Relaxed crystal structures

SrAu2Se2 (I41/amd), relaxed in r2SCAN+rVV10:
{"group": "I4_1/amd", "origin": 2, "cell": {"a": 6.272, "c": 13.273}, "sites": [["Sr", "4a", 0, 0.75, 0.125], ["Au", "8d", 0, 0, 0.5], ["Se", "8e", 0, 0.25, 0.1098]]}

ThSe2Br2 (P-1), relaxed in r2SCAN+rVV10:
{"group": "P-1", "cell": {"a": 7.203, "b": 7.643, "c": 7.596, "alpha": 66.36, "beta": 66.4, "gamma": 61.91}, "sites": [["Th", "2i", 0.143, 0.2095, 0.0021], ["Se", "2i", 0.0712, 0.5876, 0.6671], ["Se", "2i", 0.2531, 0.4666, 0.1232], ["Br", "2i", 0.1878, 0.9821, 0.7451], ["Br", "2i", 0.4034, 0.843, 0.2549]]}

Rb2PbSe2 (P21/c), relaxed in r2SCAN+rVV10:
{"group": "P2_1/c", "cell": {"a": 10.708, "b": 8.538, "c": 8.576, "beta": 104.11}, "sites": [["Rb", "4e", 0.0446, 0.2278, 0.0198], ["Rb", "4e", 0.3179, 0.6637, 0.9951], ["Pb", "4e", 0.3582, 0.1456, 0.9026], ["Se", "4e", 0.1434, 0.5385, 0.2663], ["Se", "4e", 0.4464, -0.0016, 0.206]]}
